Relaxed structures from a DFT study of SiH4 adsorbed on Mo(110) precovered with 6.2 Br per nm²

They can include metastable forms and reference structures, such as a clean host or a free molecule. Learned potentials proposed many of the starting structures, and made any amorphous part.

A slab (Br7H4Mo64Si), relaxed in rev-vdW-DF2 with the first 32 atoms held:
76
Lattice="10.9074 0 0 -3.6358 10.2836 0 0 0 25" pbc="T T F"
Mo 0 0 6
Mo 2.727 0 6
Mo 5.454 0 6
Mo 8.181 0 6
Mo -0.909 2.571 6
Mo 1.818 2.571 6
Mo 4.545 2.571 6
Mo 7.272 2.571 6
Mo -1.818 5.142 6
Mo 0.909 5.142 6
Mo 3.636 5.142 6
Mo 6.363 5.142 6
Mo -2.727 7.713 6
Mo 0 7.713 6
Mo 2.727 7.713 6
Mo 5.454 7.713 6
Mo 0.909 1.285 8.226
Mo 3.636 1.285 8.226
Mo 6.363 1.285 8.226
Mo 9.089 1.285 8.226
Mo 0 3.856 8.226
Mo 2.727 3.856 8.226
Mo 5.454 3.856 8.226
Mo 8.181 3.856 8.226
Mo -0.909 6.427 8.226
Mo 1.818 6.427 8.226
Mo 4.545 6.427 8.226
Mo 7.272 6.427 8.226
Mo -1.818 8.998 8.226
Mo 0.909 8.998 8.226
Mo 3.636 8.998 8.226
Mo 6.363 8.998 8.226
Mo 5.473 0.01 10.429
Mo -0.902 2.558 10.432
Mo 9.064 5.135 10.448
Mo 0.003 7.701 10.418
Mo -0.909 10.28 10.424
Mo 8.176 0.016 10.456
Mo 10.896 0.025 10.469
Mo 1.829 2.587 10.472
Mo 4.53 2.578 10.45
Mo 7.284 2.567 10.476
Mo 0.904 5.136 10.486
Mo 3.62 5.146 10.511
Mo 6.37 5.139 10.459
Mo 2.721 7.718 10.47
Mo 5.456 7.716 10.489
Mo 8.167 7.71 10.463
Mo 6.331 1.275 12.521
Mo 0.942 1.259 12.613
Mo 3.61 1.303 12.614
Mo 8.299 3.803 12.57
Mo -0.028 3.896 12.606
Mo 4.58 6.394 12.596
Mo -0.963 6.476 12.594
Mo 0.908 9.041 12.577
Mo 6.321 9.011 12.606
Mo -1.824 9.072 12.624
Mo 2.755 3.838 12.697
Mo 5.437 3.886 12.702
Mo 3.645 8.989 12.708
Mo 9.107 1.299 12.793
Mo 7.231 6.449 12.78
Mo 1.804 6.48 12.762
H -1.17 6.538 14.412
H 0.818 9.38 14.355
Si -0.301 8.022 14.493
H -1.578 9.092 14.494
Br 7.365 0.576 14.79
Br 4.072 2.683 14.795
Br 7.152 4.503 14.76
Br 1.26 4.669 14.758
Br 3.456 7.268 14.775
Br -0.179 1.426 14.933
Br 6.82 7.971 14.943
H -0.095 7.909 15.968

A slab (Br7H4Mo64Si), relaxed in rev-vdW-DF2 with the first 32 atoms held:
76
Lattice="10.9074 0 0 -3.6358 10.2836 0 0 0 25" pbc="T T F"
Mo 0 0 6
Mo 2.727 0 6
Mo 5.454 0 6
Mo 8.181 0 6
Mo -0.909 2.571 6
Mo 1.818 2.571 6
Mo 4.545 2.571 6
Mo 7.272 2.571 6
Mo -1.818 5.142 6
Mo 0.909 5.142 6
Mo 3.636 5.142 6
Mo 6.363 5.142 6
Mo -2.727 7.713 6
Mo 0 7.713 6
Mo 2.727 7.713 6
Mo 5.454 7.713 6
Mo 0.909 1.285 8.226
Mo 3.636 1.285 8.226
Mo 6.363 1.285 8.226
Mo 9.089 1.285 8.226
Mo 0 3.856 8.226
Mo 2.727 3.856 8.226
Mo 5.454 3.856 8.226
Mo 8.181 3.856 8.226
Mo -0.909 6.427 8.226
Mo 1.818 6.427 8.226
Mo 4.545 6.427 8.226
Mo 7.272 6.427 8.226
Mo -1.818 8.998 8.226
Mo 0.909 8.998 8.226
Mo 3.636 8.998 8.226
Mo 6.363 8.998 8.226
Mo 7.269 2.549 10.429
Mo -1.805 5.142 10.418
Mo 6.367 5.143 10.425
Mo -0.002 7.739 10.448
Mo 2.741 7.71 10.432
Mo 8.164 -0.001 10.455
Mo 1.809 2.584 10.51
Mo 4.533 2.582 10.45
Mo 9.992 2.575 10.47
Mo 0.912 5.148 10.486
Mo 3.625 5.127 10.472
Mo -2.729 7.726 10.464
Mo 5.427 7.715 10.469
Mo -0.904 10.278 10.459
Mo 1.826 10.274 10.477
Mo 7.269 10.281 10.488
Mo 6.362 1.32 12.522
Mo 0.952 1.264 12.595
Mo 8.14 3.844 12.578
Mo 5.429 3.874 12.613
Mo 1.771 6.441 12.606
Mo 4.581 6.405 12.612
Mo 7.201 6.409 12.626
Mo -0.972 6.463 12.595
Mo 0.998 8.905 12.57
Mo 6.336 9.034 12.605
Mo 3.602 1.291 12.702
Mo 9.101 1.279 12.708
Mo 2.753 3.837 12.697
Mo -0.052 3.851 12.76
Mo -1.852 9.031 12.78
Mo 3.629 8.976 12.793
H 7.804 3.81 14.359
H -1.096 6.636 14.412
Si 8.703 5.323 14.495
H 7.273 6.171 14.499
Br 7.366 0.576 14.79
Br -0.245 2.032 14.774
Br 4.284 2.979 14.795
Br 1.472 4.968 14.758
Br -0.043 9.752 14.76
Br 4.048 7.405 14.933
Br 7.483 8.907 14.942
H 8.886 5.16 15.968

A slab (Br7H4Mo64Si), relaxed in rev-vdW-DF2 with the first 32 atoms held:
76
Lattice="10.9074 0 0 -3.6358 10.2836 0 0 0 25" pbc="T T F"
Mo 0 0 6
Mo 2.727 0 6
Mo 5.454 0 6
Mo 8.181 0 6
Mo -0.909 2.571 6
Mo 1.818 2.571 6
Mo 4.545 2.571 6
Mo 7.272 2.571 6
Mo -1.818 5.142 6
Mo 0.909 5.142 6
Mo 3.636 5.142 6
Mo 6.363 5.142 6
Mo -2.727 7.713 6
Mo 0 7.713 6
Mo 2.727 7.713 6
Mo 5.454 7.713 6
Mo 0.909 1.285 8.226
Mo 3.636 1.285 8.226
Mo 6.363 1.285 8.226
Mo 9.089 1.285 8.226
Mo 0 3.856 8.226
Mo 2.727 3.856 8.226
Mo 5.454 3.856 8.226
Mo 8.181 3.856 8.226
Mo -0.909 6.427 8.226
Mo 1.818 6.427 8.226
Mo 4.545 6.427 8.226
Mo 7.272 6.427 8.226
Mo -1.818 8.998 8.226
Mo 0.909 8.998 8.226
Mo 3.636 8.998 8.226
Mo 6.363 8.998 8.226
Mo -1.823 5.154 10.418
Mo 6.366 5.151 10.409
Mo -0.006 7.728 10.428
Mo 5.459 7.694 10.419
Mo 8.168 7.697 10.42
Mo -0.912 10.266 10.438
Mo 7.262 10.278 10.442
Mo 5.44 0.001 10.504
Mo 8.167 0.029 10.518
Mo -0.908 2.578 10.482
Mo 1.822 2.561 10.504
Mo 4.54 2.571 10.46
Mo 7.282 2.572 10.489
Mo 0.938 5.127 10.505
Mo 3.637 5.136 10.477
Mo 2.71 7.718 10.475
Mo 5.432 3.857 12.523
Mo 3.687 8.949 12.529
Mo -1.828 9.027 12.531
Mo 0.906 1.336 12.619
Mo 3.653 1.298 12.596
Mo -0.075 3.913 12.596
Mo 8.157 3.874 12.629
Mo -0.899 6.419 12.634
Mo 4.537 6.395 12.649
Mo 7.263 6.403 12.621
Mo 1.731 6.496 12.593
Mo 6.411 8.992 12.647
Mo 9.136 1.241 12.686
Mo 0.92 8.998 12.748
Mo 6.346 1.318 12.869
Mo 2.769 3.87 12.945
H 6.002 7.271 13.717
H -0.75 6.427 14.531
Br -0.751 9.825 14.748
Br 7.991 2.455 14.792
Br 4.536 2.747 14.766
Br 0.972 3.007 14.795
Br 3.022 5.915 14.79
Si 8.555 6.269 14.841
Br 2.622 9.628 14.787
Br 6.375 10.075 14.96
H 8.65 5.098 15.776
H -2.565 7.448 15.751

A slab (Br7H4Mo64Si), relaxed in rev-vdW-DF2 with the first 32 atoms held:
76
Lattice="10.9074 0 0 -3.6358 10.2836 0 0 0 25" pbc="T T F"
Mo 0 0 6
Mo 2.727 0 6
Mo 5.454 0 6
Mo 8.181 0 6
Mo -0.909 2.571 6
Mo 1.818 2.571 6
Mo 4.545 2.571 6
Mo 7.272 2.571 6
Mo -1.818 5.142 6
Mo 0.909 5.142 6
Mo 3.636 5.142 6
Mo 6.363 5.142 6
Mo -2.727 7.713 6
Mo 0 7.713 6
Mo 2.727 7.713 6
Mo 5.454 7.713 6
Mo 0.909 1.285 8.226
Mo 3.636 1.285 8.226
Mo 6.363 1.285 8.226
Mo 9.089 1.285 8.226
Mo 0 3.856 8.226
Mo 2.727 3.856 8.226
Mo 5.454 3.856 8.226
Mo 8.181 3.856 8.226
Mo -0.909 6.427 8.226
Mo 1.818 6.427 8.226
Mo 4.545 6.427 8.226
Mo 7.272 6.427 8.226
Mo -1.818 8.998 8.226
Mo 0.909 8.998 8.226
Mo 3.636 8.998 8.226
Mo 6.363 8.998 8.226
Mo 1.834 2.559 10.419
Mo 7.248 2.579 10.426
Mo 6.365 5.16 10.435
Mo 5.475 7.704 10.445
Mo 0.003 0.009 10.457
Mo 5.457 0.007 10.498
Mo 8.179 0.005 10.489
Mo 4.546 2.568 10.457
Mo 9.996 2.57 10.484
Mo 0.905 5.14 10.487
Mo 3.633 5.137 10.474
Mo 9.085 5.133 10.455
Mo -2.724 7.715 10.471
Mo -0.017 7.72 10.45
Mo 2.726 7.712 10.471
Mo -0.906 10.274 10.452
Mo 8.969 1.342 12.575
Mo 3.541 1.362 12.577
Mo 0.104 3.8 12.572
Mo 5.533 3.817 12.551
Mo 7.28 6.415 12.557
Mo 1.762 6.487 12.58
Mo 3.696 8.923 12.562
Mo -1.832 9.017 12.566
Mo 0.935 1.255 12.661
Mo 2.715 3.897 12.696
Mo 8.161 3.889 12.651
Mo -0.915 6.426 12.729
Mo 4.536 6.421 12.725
Mo 0.924 8.978 12.736
Mo 6.378 9.003 12.73
Mo 6.359 1.256 12.767
Br 10.274 0.603 14.74
Br 4.785 2.475 14.715
Br -1.209 4.533 14.739
Br 2.838 5.629 14.796
Br 6.205 7.196 14.791
Br -0.762 8.229 14.797
Br 2.66 9.662 14.802
H 1.722 2.468 16.003
Si 1.71 2.958 17.411
H 0.799 4.133 17.52
H 3.09 3.362 17.807
H 1.231 1.871 18.313

A slab (Br7Mo64), relaxed in rev-vdW-DF2 with the first 32 atoms held:
71
Lattice="10.9074 0 0 -3.6358 10.2836 0 0 0 25" pbc="T T F"
Mo 0 0 6
Mo 2.727 0 6
Mo 5.454 0 6
Mo 8.181 0 6
Mo -0.909 2.571 6
Mo 1.818 2.571 6
Mo 4.545 2.571 6
Mo 7.272 2.571 6
Mo -1.818 5.142 6
Mo 0.909 5.142 6
Mo 3.636 5.142 6
Mo 6.363 5.142 6
Mo -2.727 7.713 6
Mo 0 7.713 6
Mo 2.727 7.713 6
Mo 5.454 7.713 6
Mo 0.909 1.285 8.226
Mo 3.636 1.285 8.226
Mo 6.363 1.285 8.226
Mo 9.089 1.285 8.226
Mo 0 3.856 8.226
Mo 2.727 3.856 8.226
Mo 5.454 3.856 8.226
Mo 8.181 3.856 8.226
Mo -0.909 6.427 8.226
Mo 1.818 6.427 8.226
Mo 4.545 6.427 8.226
Mo 7.272 6.427 8.226
Mo -1.818 8.998 8.226
Mo 0.909 8.998 8.226
Mo 3.636 8.998 8.226
Mo 6.363 8.998 8.226
Mo -0.895 10.274 10.409
Mo 8.166 0.012 10.452
Mo 10.898 0.007 10.48
Mo -0.897 2.562 10.454
Mo 1.808 2.577 10.48
Mo 4.534 2.571 10.45
Mo 7.27 2.568 10.475
Mo -1.816 5.144 10.475
Mo 3.634 5.144 10.482
Mo 6.377 5.131 10.451
Mo 0.893 5.152 10.452
Mo -2.731 7.723 10.45
Mo 0.015 7.714 10.471
Mo 2.741 7.703 10.471
Mo 5.451 7.713 10.482
Mo 1.822 10.269 10.471
Mo 0.999 1.222 12.54
Mo 8.224 3.826 12.546
Mo 6.321 1.296 12.562
Mo 2.679 3.908 12.571
Mo 4.603 6.386 12.571
Mo -0.933 6.463 12.562
Mo 0.837 9.049 12.562
Mo 6.298 9.026 12.57
Mo 3.675 1.29 12.659
Mo 9.086 1.279 12.738
Mo 5.445 3.849 12.738
Mo 0.005 3.861 12.738
Mo 1.824 6.423 12.743
Mo 7.276 6.438 12.738
Mo -1.81 8.96 12.659
Mo 3.642 8.995 12.742
Br 7.407 0.556 14.802
Br -0.124 2.015 14.753
Br 3.766 2.942 14.773
Br 7.103 4.619 14.768
Br 0.127 5.686 14.802
Br 3.491 7.172 14.784
Br 7.571 8.323 14.773
